Relaxed structures from a DFT study of Cl on O's site in amorphous In-Ga-Zn oxide (In:Ga:Zn = 2:1:1)

They can include metastable forms and reference structures, such as a clean host or a free molecule. Learned potentials proposed many of the starting structures, and made any amorphous part.

A periodic cell (ClGa18In36O98Zn18, charge +1), relaxed in r2SCAN:
171
Lattice="12.999 0 0 0 12.999 0 0 0 12.999" pbc="T T T"
O 4.276 7.609 0.127
In 7.513 9.291 0.064
In 6.464 0.444 0.318
Zn 0.678 1.146 0.272
O 9.543 9.505 0.33
O 7.864 11.808 0.261
In 10.053 4.733 0.414
O 7.911 4.886 0.421
O 1.289 2.922 0.484
O 0.607 10.337 0.483
In 3.353 2.557 0.754
O 10.815 12.409 0.765
In 0.473 4.753 0.86
In 10.473 1.428 1.01
In 2.213 11.684 0.978
In 0.076 8.219 1.078
In 6.477 3.524 1.165
O 4.561 4.324 1.184
O 5.222 1.645 1.447
O 11.527 3.338 1.527
Ga 7.841 6.512 1.521
O 12.389 6.323 1.635
O 8.41 1.017 1.727
O 9.671 6.371 1.842
Zn 5.37 10.696 1.76
O 0.564 12.855 1.801
Zn 3.704 8.005 1.949
In 12.127 11.253 1.9
O 1.838 7.858 2.085
Ga 8.378 12.144 2.054
O 11.725 9.236 2.232
O 3.787 11.761 2.22
O 7.647 8.597 2.262
In 9.666 9.083 2.418
O 6.6 11.994 2.584
O 1.6 4.851 2.744
O 2.841 1.97 2.89
O 7.65 3.777 2.916
O 6.58 6.309 2.87
O 4.921 9.131 2.879
O 9.684 11.216 2.926
Zn 4.586 0.985 3.195
O 10.701 1.358 3.214
Zn 1.278 0.743 3.341
Ga 11.698 2.941 3.331
In 11.216 6.341 3.352
Ga 1.655 6.6 3.436
Ga 6.287 8.072 3.534
In 8.403 2.006 3.658
Ga 2.002 3.41 3.768
Zn 3.5 11.062 3.964
O 0.343 2.412 4.086
O 11.04 4.413 4.144
O 12.346 11.183 4.074
O 6.293 1.561 4.225
Ga 7.064 5.026 4.167
O 10.239 8.131 4.248
O 0.061 6.819 4.294
O 3.243 6.904 4.293
In 10.608 12.502 4.475
In 6.543 12.492 4.684
O 1.913 12.606 4.699
O 4.467 12.589 4.742
O 8.589 0.122 4.764
Zn 11.437 9.554 4.886
O 2.603 9.757 4.943
Cl 7.318 10.118 4.991
O 5.628 4.451 5.138
O 2.793 3.832 5.317
Zn 3.962 5.415 5.284
O 8.275 5.766 5.349
O 5.823 7.632 5.262
O 9.148 2.701 5.491
In 0.973 10.925 5.502
Zn 5.567 2.626 5.676
Zn 9.473 7.259 5.855
In 3.865 8.341 5.893
Ga 3.157 0.185 6.044
Zn 12.904 1.849 6.012
O 10.386 10.918 6.021
O 11.647 0.388 6.063
In 10.266 4.337 6.123
Ga 12.724 6.998 6.079
O 12.742 8.864 6.184
O 11.055 6.284 6.275
In 8.413 1.146 6.643
Zn 6.915 6.729 6.577
Zn 8.918 9.957 6.717
O 4.254 1.577 6.768
O 1.553 1.307 6.868
O 6.648 12.703 6.857
Zn 2.685 2.876 6.969
O 3.842 6.451 7.046
O 11.962 3.225 7.154
O 0.81 6.044 7.154
O 4.948 9.742 7.22
O 6.878 2.421 7.294
O 8.474 8.115 7.276
O 2.781 11.853 7.266
O 0.078 11.355 7.368
Ga 11.287 12.035 7.377
Ga 6.111 11.074 7.563
O 2.352 8.83 7.784
O 9.792 0.357 7.931
O 9.132 4.471 7.862
O 6.411 5.45 7.929
Zn 0.486 9.45 7.875
Ga 7.404 3.948 8.182
Zn 11.18 1.841 8.307
O 7.746 10.527 8.253
O 2.532 4.126 8.429
In 5.569 1.074 8.488
In 0.076 4.624 8.505
In 4.521 4.936 8.503
In 2.268 6.864 8.456
In 1.314 12.88 8.471
In 3.491 10.368 8.656
O 10.433 10.902 8.722
O 12.266 0.294 9.078
O 5.173 11.887 9.055
O 5.015 2.983 9.3
In 8.723 12.119 9.309
O 11.312 5.318 9.4
In 8.398 8.689 9.353
Ga 9.657 4.513 9.642
O 7.363 0.663 9.701
O 2.763 0.981 9.662
O 12.985 9.216 9.66
O 10.359 2.708 9.867
O 0.826 6.256 9.864
O 3.819 6.356 9.914
Ga 11.326 9.846 9.902
O 1.992 11.369 9.941
O 0.456 3.152 9.979
O 7.829 3.756 10.004
Zn 5.322 7.471 10.053
In 2.525 2.963 10.2
O 7.17 7.324 10.191
O 10.271 8.395 10.233
O 4.796 9.399 10.334
Ga 11.652 12.922 10.769
In 11.396 6.696 10.919
O 8.07 10.395 10.891
In 6.06 11.072 10.899
In 8.554 1.97 10.956
O 9.77 12.988 10.993
Zn 5.739 3.31 11.075
O 9.399 5.638 11.231
O 2.366 8.463 11.236
In 3.289 12.661 11.169
In 11.877 3.09 11.31
O 11.754 11.102 11.273
Ga 1.404 6.924 11.443
In 0.99 10.041 11.351
O 5.869 5.231 11.471
Ga 7.555 5.986 11.58
O 5.283 12.771 11.742
O 3.757 3.358 11.781
O 12.246 1.135 12.012
O 12.808 7.815 12.037
Ga 3.968 9.111 12.071
O 6.901 2.279 12.339
O 11.88 4.942 12.276
O 3.054 10.765 12.295
In 9.745 11.292 12.338
O 9.89 2.736 12.493
In 4.083 5.551 12.539
O 1.978 5.713 12.654
O 2.526 0.537 12.901
O 7.427 7.29 12.9
O 5.617 10.069 12.874

A periodic cell (ClGa18In36O98Zn18, charge +1), relaxed in HSE06:
171
Lattice="12.999 0 0 0 12.999 0 0 0 12.999" pbc="T T T"
O 4.283 7.605 0.073
In 7.484 9.252 0.099
In 6.434 0.462 0.279
Zn 0.687 1.151 0.274
O 7.844 11.885 0.27
In 10.041 4.664 0.433
O 7.914 4.858 0.426
O 9.478 9.558 0.352
O 1.29 2.938 0.475
O 0.621 10.338 0.451
In 3.349 2.568 0.733
In 0.494 4.774 0.845
O 10.83 12.418 0.753
In 2.218 11.684 0.951
In 10.443 1.41 1.056
O 4.559 4.319 1.128
In 0.081 8.222 1.058
In 6.469 3.527 1.156
O 5.219 1.652 1.429
O 11.498 3.3 1.542
Ga 7.876 6.476 1.533
O 12.423 6.33 1.638
O 8.409 1.035 1.773
O 9.691 6.279 1.846
Zn 5.357 10.683 1.784
O 0.585 12.843 1.796
Zn 3.699 7.997 1.889
In 12.143 11.261 1.872
O 1.837 7.855 2.072
O 11.704 9.261 2.143
Ga 8.332 12.169 2.073
O 3.746 11.685 2.219
O 7.68 8.562 2.283
In 9.664 9.143 2.437
O 6.576 11.988 2.616
O 1.6 4.857 2.745
O 4.942 9.07 2.831
O 2.842 1.989 2.877
O 7.616 3.759 2.919
O 6.592 6.289 2.859
O 9.654 11.245 2.925
Zn 4.604 1.051 3.208
O 10.719 1.334 3.235
Zn 1.296 0.742 3.34
Ga 11.694 2.926 3.343
In 11.228 6.328 3.332
Ga 1.647 6.609 3.433
Ga 6.291 8.041 3.523
In 8.386 2.009 3.675
Ga 1.992 3.415 3.767
Zn 3.456 11.119 3.998
O 0.346 2.407 4.084
O 12.333 11.159 4.053
O 6.296 1.567 4.239
O 11.068 4.413 4.152
Ga 7.052 5.016 4.165
O 10.258 8.127 4.222
O 0.051 6.827 4.288
O 3.203 6.905 4.338
In 10.602 12.493 4.476
In 6.528 12.504 4.701
O 1.907 12.598 4.713
O 4.455 12.639 4.737
O 8.581 0.122 4.77
Zn 11.433 9.544 4.92
O 2.607 9.78 4.984
Cl 7.292 10.13 4.998
O 5.622 4.455 5.141
O 2.79 3.813 5.314
Zn 3.941 5.408 5.304
O 8.263 5.767 5.336
O 5.823 7.639 5.255
O 9.182 2.69 5.472
In 0.947 10.92 5.484
Zn 5.581 2.634 5.698
Zn 9.477 7.242 5.84
In 3.869 8.341 5.891
Zn 12.903 1.845 6.02
O 10.387 10.918 6.021
Ga 3.155 0.2 6.063
O 11.654 0.369 6.056
In 10.278 4.325 6.122
Ga 12.722 6.983 6.073
O 12.74 8.844 6.202
O 11.055 6.269 6.279
In 8.452 1.143 6.631
Zn 6.908 6.707 6.567
Zn 8.903 9.966 6.706
O 4.27 1.577 6.79
O 1.561 1.306 6.869
O 6.657 12.693 6.858
Zn 2.697 2.877 6.983
O 0.809 6.024 7.144
O 3.872 6.451 7.059
O 11.959 3.227 7.167
O 4.947 9.748 7.222
O 6.926 2.405 7.268
O 8.495 8.119 7.271
O 2.804 11.883 7.296
O 0.093 11.347 7.352
Ga 11.3 12.032 7.381
Ga 6.118 11.07 7.572
O 2.363 8.819 7.816
O 9.799 0.358 7.932
O 9.14 4.428 7.854
O 6.428 5.433 7.936
Zn 0.501 9.442 7.887
Ga 7.404 3.922 8.198
Zn 11.192 1.84 8.331
O 7.753 10.524 8.255
In 2.296 6.835 8.426
In 5.629 1.069 8.465
O 2.597 4.113 8.451
In 0.016 4.676 8.515
In 4.554 4.93 8.544
In 1.316 12.88 8.469
In 3.496 10.38 8.642
O 10.443 10.909 8.725
O 12.27 0.273 9.072
O 5.195 11.889 9.056
O 5.138 2.984 9.263
In 8.402 8.695 9.338
In 8.733 12.116 9.31
O 11.281 5.391 9.41
Ga 9.663 4.512 9.632
O 7.39 0.665 9.696
O 2.677 1.009 9.707
O 12.978 9.255 9.677
O 0.877 6.25 9.823
O 10.38 2.726 9.884
O 3.846 6.367 9.912
Ga 11.313 9.854 9.923
O 2.011 11.378 9.935
O 0.414 3.216 9.975
O 7.866 3.749 10.006
Zn 5.329 7.506 10.042
In 2.449 2.986 10.216
O 7.176 7.36 10.214
O 10.249 8.413 10.248
O 4.784 9.417 10.333
Ga 11.649 12.91 10.768
O 8.068 10.445 10.878
In 6.058 11.07 10.905
In 8.565 1.968 10.952
In 11.302 6.696 10.985
O 9.774 12.998 10.987
Zn 5.737 3.299 11.072
O 9.383 5.63 11.238
In 3.283 12.683 11.159
In 11.872 3.068 11.337
O 2.33 8.472 11.276
In 1.004 10.07 11.331
O 11.718 11.104 11.289
Ga 1.373 6.926 11.414
O 5.878 5.221 11.466
Ga 7.551 5.989 11.582
O 3.74 3.353 11.742
O 5.269 12.766 11.722
O 12.302 1.125 11.967
O 12.769 7.757 12.037
Ga 3.952 9.12 12.051
O 6.907 2.278 12.334
O 11.851 4.908 12.298
O 3.068 10.783 12.277
In 9.702 11.325 12.348
O 9.892 2.684 12.507
In 4.077 5.552 12.491
O 1.977 5.715 12.617
O 2.539 0.542 12.904
O 7.459 7.266 12.922
O 5.633 10.07 12.874

A periodic cell (Ga18In36O99Zn18), relaxed in r2SCAN:
171
Lattice="12.999 0 0 0 12.999 0 0 0 12.999" pbc="T T T"
O 4.311 7.597 0.048
Zn 0.76 1.137 0.113
O 9.631 9.461 0.227
O 7.951 11.746 0.206
In 6.566 0.45 0.329
O 1.349 2.909 0.422
In 10.083 4.729 0.364
O 7.964 4.915 0.396
O 0.695 10.321 0.399
In 3.421 2.538 0.682
O 10.849 12.367 0.749
In 0.517 4.737 0.786
In 2.313 11.71 0.827
In 10.533 1.402 0.923
In 0.157 8.204 0.998
In 6.511 3.547 1.084
O 4.595 4.337 1.103
O 5.29 1.666 1.427
O 11.565 3.332 1.449
Ga 7.881 6.546 1.468
O 12.447 6.312 1.571
Zn 5.423 10.688 1.635
O 8.459 0.965 1.654
O 0.646 12.854 1.672
O 9.721 6.43 1.78
In 12.24 11.237 1.828
Zn 3.782 7.998 1.875
O 1.911 7.835 2.018
Ga 8.463 12.077 1.988
O 3.844 11.754 2.124
O 7.7 8.665 2.236
O 11.815 9.226 2.158
In 9.754 9.031 2.31
O 6.672 11.942 2.495
O 1.653 4.836 2.674
O 2.904 1.962 2.826
O 6.638 6.354 2.834
O 4.96 9.161 2.83
O 7.666 3.747 2.855
O 9.718 11.142 2.905
Zn 4.653 0.938 3.15
O 10.74 1.338 3.128
Zn 1.334 0.738 3.224
Ga 11.731 2.922 3.251
In 11.28 6.328 3.292
Ga 1.723 6.583 3.37
Ga 6.364 8.147 3.497
In 8.415 1.961 3.588
Ga 2.043 3.391 3.7
Zn 3.587 10.987 3.849
O 0.375 2.395 3.999
O 12.42 11.183 4.006
O 11.054 4.392 4.056
Ga 7.092 5.016 4.09
O 6.357 1.464 4.201
O 0.127 6.791 4.233
O 3.309 6.889 4.236
O 10.308 8.126 4.175
In 10.659 12.475 4.393
In 6.628 12.334 4.596
O 1.962 12.623 4.597
O 8.641 0.074 4.686
O 4.532 12.516 4.665
Zn 11.51 9.552 4.825
O 2.642 9.738 4.863
O 5.649 4.42 5.042
Zn 3.981 5.382 5.238
O 5.921 7.746 5.223
O 2.794 3.825 5.266
O 8.317 5.732 5.273
O 9.16 2.658 5.423
O 7.132 10.441 5.35
In 1.06 10.956 5.461
Zn 5.607 2.587 5.598
Zn 9.527 7.235 5.765
In 3.901 8.335 5.841
Ga 3.214 0.159 5.935
Zn 12.916 1.834 5.932
O 10.391 10.878 5.924
O 11.655 0.371 6.001
In 10.268 4.309 6.036
Ga 12.769 6.983 6.014
O 12.785 8.838 6.131
O 11.1 6.248 6.182
Zn 8.769 9.953 6.297
In 8.379 1.087 6.55
Zn 6.965 6.728 6.503
O 4.261 1.56 6.671
O 1.554 1.299 6.786
Zn 2.701 2.846 6.918
O 6.603 12.684 6.909
O 3.887 6.441 6.979
Ga 6.34 10.809 7.009
O 11.969 3.217 7.076
O 0.854 6.034 7.091
O 8.465 8.134 7.094
O 2.753 11.827 7.132
O 6.889 2.393 7.223
O 4.951 9.695 7.214
O 0.071 11.34 7.292
Ga 11.27 11.995 7.292
O 2.4 8.84 7.742
O 9.778 0.341 7.849
O 9.147 4.471 7.785
O 6.435 5.423 7.831
Zn 0.537 9.452 7.814
Ga 7.424 3.915 8.098
Zn 11.166 1.821 8.207
O 7.752 10.49 8.187
In 5.578 0.986 8.409
O 2.563 4.117 8.368
In 0.086 4.627 8.431
In 4.556 4.901 8.442
In 2.317 6.867 8.395
In 1.31 12.884 8.385
In 3.555 10.432 8.586
O 10.472 10.923 8.684
O 12.274 0.318 9
O 5.056 2.941 9.222
In 8.439 8.711 9.188
In 8.716 12.082 9.217
O 11.321 5.317 9.333
O 4.868 12.058 9.285
O 2.657 1.026 9.608
Ga 9.666 4.498 9.567
O 0.016 9.187 9.596
O 7.349 0.59 9.704
O 10.368 2.693 9.788
O 0.871 6.242 9.784
O 3.889 6.348 9.842
Ga 11.364 9.838 9.829
O 1.973 11.38 9.834
O 0.454 3.191 9.935
O 7.85 3.713 9.917
Zn 5.376 7.506 9.926
O 7.231 7.334 10.082
O 10.289 8.39 10.124
In 2.515 2.986 10.162
O 4.856 9.395 10.253
Ga 11.672 12.92 10.678
O 8.094 10.387 10.828
In 6.092 11.126 10.813
In 8.571 1.932 10.886
In 11.394 6.695 10.855
O 9.797 12.971 10.919
Zn 5.792 3.298 10.987
In 3.425 12.67 10.982
In 11.867 3.085 11.24
O 9.413 5.626 11.159
O 2.4 8.445 11.172
O 11.805 11.102 11.202
In 1.057 10.059 11.251
O 5.937 5.217 11.421
Ga 1.418 6.92 11.367
Ga 7.589 6.035 11.502
O 3.8 3.377 11.704
O 5.339 12.723 11.873
O 12.239 1.126 11.961
O 12.821 7.788 11.97
Ga 4.026 9.103 11.977
O 3.112 10.767 12.149
O 11.892 4.937 12.214
O 6.945 2.288 12.29
In 9.821 11.275 12.262
O 9.908 2.724 12.431
In 4.117 5.55 12.441
O 2.004 5.703 12.57
O 2.605 0.551 12.748
O 7.471 7.319 12.843
O 5.661 10.028 12.79
In 7.589 9.331 12.93

A periodic cell (ClGa18In36O98Zn18, charge -1), relaxed in r2SCAN:
171
Lattice="12.999 0 0 0 12.999 0 0 0 12.999" pbc="T T T"
Zn 0.74 1.119 0.139
O 1.289 2.952 0.206
O 7.272 7.187 0.182
In 6.54 0.588 0.317
O 9.312 9.492 0.3
O 0.716 10.32 0.435
O 7.861 11.979 0.359
In 10.053 4.681 0.532
O 7.956 4.859 0.544
In 3.364 2.569 0.696
O 10.855 12.372 0.679
In 0.471 4.741 0.817
In 2.342 11.704 0.881
In 10.469 1.363 1.014
O 4.489 4.382 1.101
In 0.11 8.234 1.061
In 6.407 3.627 1.188
O 5.267 1.727 1.476
O 11.591 3.31 1.481
Zn 5.576 10.718 1.571
O 12.481 6.333 1.708
Zn 3.734 8.071 1.723
O 0.634 12.845 1.68
O 8.421 1.085 1.814
Ga 7.845 6.574 1.791
In 12.2 11.257 1.805
O 9.688 6.282 1.959
O 1.898 7.844 2.044
O 11.652 9.278 2.02
O 3.928 11.798 2.136
Ga 8.32 12.192 2.168
In 9.603 9.165 2.385
O 7.72 8.374 2.632
O 1.6 4.75 2.688
O 2.861 1.943 2.792
O 4.891 9.192 2.78
O 6.625 11.871 2.793
O 6.334 6.272 2.906
O 9.694 11.254 2.912
O 7.499 3.824 3.022
Zn 4.627 0.737 3.087
O 10.85 1.281 3.134
Zn 1.286 0.733 3.227
Ga 11.742 2.9 3.285
Ga 1.615 6.519 3.309
In 11.241 6.36 3.438
Ga 6.156 8.064 3.593
In 8.256 2.035 3.699
Ga 2.034 3.335 3.745
Zn 3.786 10.795 3.798
O 0.372 2.383 4.047
O 12.399 11.192 3.979
O 11.046 4.346 4.085
Ga 6.881 5.074 4.238
O 10.293 8.219 4.202
O 6.225 1.461 4.253
O 3.104 6.709 4.337
O 0.118 6.839 4.287
In 10.67 12.553 4.425
O 1.916 12.705 4.642
O 8.623 0.146 4.707
O 4.507 12.387 4.734
O 2.579 9.753 4.8
Zn 11.454 9.611 4.901
In 6.578 12.426 4.932
O 5.518 4.44 5.264
O 5.518 7.85 5.302
Cl 7.398 10.018 5.275
O 2.685 3.686 5.371
Zn 3.777 5.267 5.415
O 7.92 6.057 5.4
In 1.028 10.999 5.408
O 9.16 2.749 5.451
Zn 5.559 2.579 5.679
Zn 9.369 7.272 5.755
In 3.486 8.166 5.8
Ga 3.208 0.133 5.94
O 11.055 6.252 5.95
O 11.639 0.518 6.045
Zn 12.981 1.881 5.985
O 10.521 11.073 5.971
In 10.399 4.276 6.123
Ga 12.718 7.054 6.06
O 12.811 8.909 6.147
In 8.492 1.166 6.623
Zn 6.439 6.69 6.627
O 4.264 1.492 6.727
O 1.551 1.269 6.881
Zn 9.283 10.084 6.951
O 6.895 12.787 7.003
Zn 2.72 2.768 7.09
O 3.815 6.364 7.1
O 2.757 11.798 7.118
O 6.92 2.46 7.23
O 12.034 3.28 7.172
O 0.79 6.203 7.234
O 0.108 11.389 7.282
O 9.45 8.248 7.371
Ga 11.361 12.171 7.387
Ga 6.143 9.852 7.456
O 2.5 8.866 7.701
O 9.168 4.544 7.806
Zn 0.585 9.519 7.839
O 9.827 0.436 7.984
O 6.489 8.093 8.042
Ga 7.446 3.943 8.133
O 6.353 5.371 8.056
O 7.787 10.386 8.271
In 5.69 0.965 8.403
Zn 11.268 1.895 8.356
In 1.323 12.835 8.429
O 2.514 4.061 8.499
In 0.058 4.742 8.54
In 3.755 10.528 8.468
In 2.362 6.945 8.565
In 4.497 4.803 8.653
O 10.468 10.949 8.66
O 12.257 0.266 9.031
In 8.404 8.393 9.122
In 8.662 12.084 9.215
O 5.062 2.832 9.279
O 11.265 5.474 9.392
O 4.801 12.227 9.384
Ga 9.659 4.537 9.624
O 12.949 9.175 9.572
Zn 5.511 7.594 9.71
O 2.4 1.039 9.789
O 2.028 11.305 9.788
O 7.312 0.548 9.854
O 10.392 2.764 9.872
O 7.899 3.685 9.931
O 0.986 6.167 9.899
Ga 11.285 9.821 9.852
O 0.295 3.234 9.979
O 3.994 6.401 9.956
O 4.89 9.503 10.223
In 2.301 2.991 10.342
O 10.174 8.464 10.367
O 7.267 7.596 10.666
Ga 11.637 12.873 10.735
In 8.591 1.931 10.926
O 8.061 10.603 10.903
In 6.07 11.306 10.889
O 9.777 12.978 10.945
Zn 5.751 3.22 11.027
In 11.255 6.743 11.018
In 3.355 12.689 11.018
O 2.362 8.467 11.088
In 1.014 10.082 11.235
O 11.786 11.064 11.219
O 9.343 5.626 11.264
In 11.826 3.082 11.402
O 5.95 5.12 11.496
Ga 1.382 6.966 11.465
O 3.753 3.408 11.705
Ga 7.55 5.932 11.823
Ga 4.02 9.149 11.874
O 12.258 1.102 11.953
O 12.782 7.81 12.025
O 5.214 12.788 12.006
O 3.083 10.777 12.168
O 6.96 2.368 12.326
O 11.814 4.978 12.313
In 4.097 5.588 12.378
In 7.521 9.005 12.367
In 9.62 11.313 12.351
O 9.896 2.695 12.518
O 1.982 5.768 12.676
O 2.593 0.564 12.829
O 5.72 10.021 12.75
O 4.261 7.647 12.949

A periodic cell (ClGa18In36O98Zn18, charge -1), relaxed in HSE06:
171
Lattice="12.999 0 0 0 12.999 0 0 0 12.999" pbc="T T T"
Zn 0.747 1.121 0.136
O 7.357 7.2 0.181
In 6.52 0.602 0.281
O 1.283 2.945 0.323
O 9.282 9.546 0.32
O 0.728 10.326 0.407
O 7.871 12.053 0.388
In 10.033 4.627 0.544
O 7.946 4.843 0.531
In 3.358 2.572 0.695
O 10.877 12.397 0.68
In 0.476 4.762 0.807
In 2.352 11.713 0.856
In 0.096 8.243 1.041
In 10.444 1.363 1.058
O 4.497 4.368 1.082
In 6.407 3.624 1.191
O 5.272 1.727 1.459
O 11.533 3.286 1.503
Zn 5.571 10.715 1.578
O 12.494 6.342 1.711
Zn 3.721 8.054 1.729
O 0.667 12.828 1.677
Ga 7.87 6.578 1.8
In 12.222 11.272 1.79
O 8.435 1.12 1.873
O 9.688 6.203 1.977
O 1.875 7.85 2.03
O 11.64 9.31 1.96
O 3.913 11.784 2.128
Ga 8.3 12.235 2.203
In 9.607 9.21 2.395
O 1.597 4.765 2.684
O 7.756 8.36 2.665
O 2.877 1.951 2.793
O 4.894 9.182 2.771
O 6.617 11.87 2.813
O 6.338 6.286 2.886
O 9.675 11.278 2.918
O 7.474 3.826 3.025
Zn 4.629 0.74 3.079
O 10.912 1.234 3.147
Zn 1.306 0.738 3.222
Ga 11.745 2.879 3.295
Ga 1.586 6.531 3.298
In 11.241 6.332 3.427
Ga 6.164 8.068 3.587
In 8.218 2.053 3.737
Ga 2.028 3.342 3.724
Zn 3.79 10.791 3.797
O 0.383 2.384 4.045
O 12.4 11.178 3.97
O 11.072 4.327 4.106
Ga 6.861 5.091 4.225
O 10.318 8.21 4.17
O 6.212 1.461 4.261
O 3.076 6.732 4.324
O 0.097 6.826 4.288
In 10.665 12.543 4.437
O 8.613 0.151 4.715
O 4.504 12.386 4.731
O 1.912 12.727 4.664
O 2.569 9.774 4.815
Zn 11.471 9.594 4.913
In 6.566 12.434 4.939
O 5.505 4.442 5.24
O 2.688 3.689 5.344
O 5.5 7.871 5.286
Cl 7.372 10.034 5.31
Zn 3.765 5.278 5.382
O 7.887 6.086 5.378
In 1.022 11.024 5.393
O 9.165 2.733 5.464
Zn 5.553 2.588 5.689
Zn 9.368 7.267 5.729
In 3.476 8.173 5.783
Ga 3.221 0.128 5.948
O 11.641 0.499 6.05
Zn 12.982 1.867 5.986
O 11.035 6.231 5.95
O 10.528 11.061 5.972
In 10.415 4.253 6.129
Ga 12.699 7.025 6.061
O 12.795 8.87 6.172
In 8.484 1.151 6.632
Zn 6.419 6.704 6.62
O 4.264 1.49 6.73
O 1.542 1.276 6.906
Zn 9.292 10.089 6.976
O 6.877 12.795 6.994
Zn 2.714 2.774 7.055
O 3.824 6.365 7.067
O 2.766 11.81 7.133
O 6.927 2.458 7.227
O 12.028 3.269 7.19
O 0.773 6.155 7.216
O 0.122 11.378 7.266
O 9.42 8.242 7.353
Ga 11.371 12.156 7.388
Ga 6.156 9.862 7.489
O 2.512 8.848 7.695
O 9.18 4.529 7.803
Zn 0.593 9.505 7.838
O 9.818 0.418 7.978
O 6.356 5.353 8.031
O 6.495 8.095 8.046
Ga 7.459 3.938 8.125
O 7.798 10.387 8.305
In 5.701 0.968 8.408
Zn 11.252 1.871 8.353
In 1.326 12.83 8.426
O 2.554 4.061 8.48
In 2.37 6.907 8.508
In 3.763 10.534 8.455
In 0.035 4.749 8.562
In 4.518 4.806 8.652
O 10.475 10.944 8.667
O 12.258 0.244 9.021
In 8.409 8.37 9.11
In 8.674 12.084 9.244
O 5.067 2.833 9.283
O 11.261 5.48 9.415
O 4.815 12.228 9.386
Ga 9.663 4.531 9.62
O 12.959 9.214 9.588
Zn 5.51 7.608 9.713
O 7.346 0.58 9.822
O 2.393 1.029 9.791
O 2.044 11.311 9.785
O 10.404 2.766 9.877
O 7.91 3.683 9.921
O 1 6.198 9.857
O 3.992 6.408 9.917
Ga 11.286 9.823 9.873
O 0.329 3.291 10.021
O 4.876 9.497 10.24
In 2.335 2.983 10.291
O 10.172 8.456 10.353
O 7.275 7.615 10.668
Ga 11.642 12.864 10.732
In 8.597 1.938 10.92
O 8.044 10.651 10.937
In 6.043 11.271 10.893
O 9.786 12.982 10.948
Zn 5.748 3.24 11.032
In 11.213 6.728 11.046
In 3.363 12.693 11.006
O 9.328 5.623 11.248
O 2.34 8.478 11.158
In 1.032 10.103 11.226
O 11.773 11.067 11.229
In 11.829 3.066 11.401
Ga 1.364 6.963 11.439
O 5.939 5.145 11.495
O 3.729 3.41 11.703
Ga 7.549 5.933 11.831
O 12.308 1.102 11.904
Ga 4.012 9.14 11.889
O 12.753 7.753 12.03
O 5.221 12.779 11.983
O 3.108 10.79 12.162
O 6.962 2.372 12.318
O 11.785 4.941 12.335
In 4.085 5.581 12.383
In 7.535 9.013 12.356
In 9.607 11.355 12.382
O 9.898 2.653 12.518
O 1.975 5.757 12.639
O 2.603 0.57 12.813
O 5.738 10.011 12.758
O 4.27 7.634 12.955
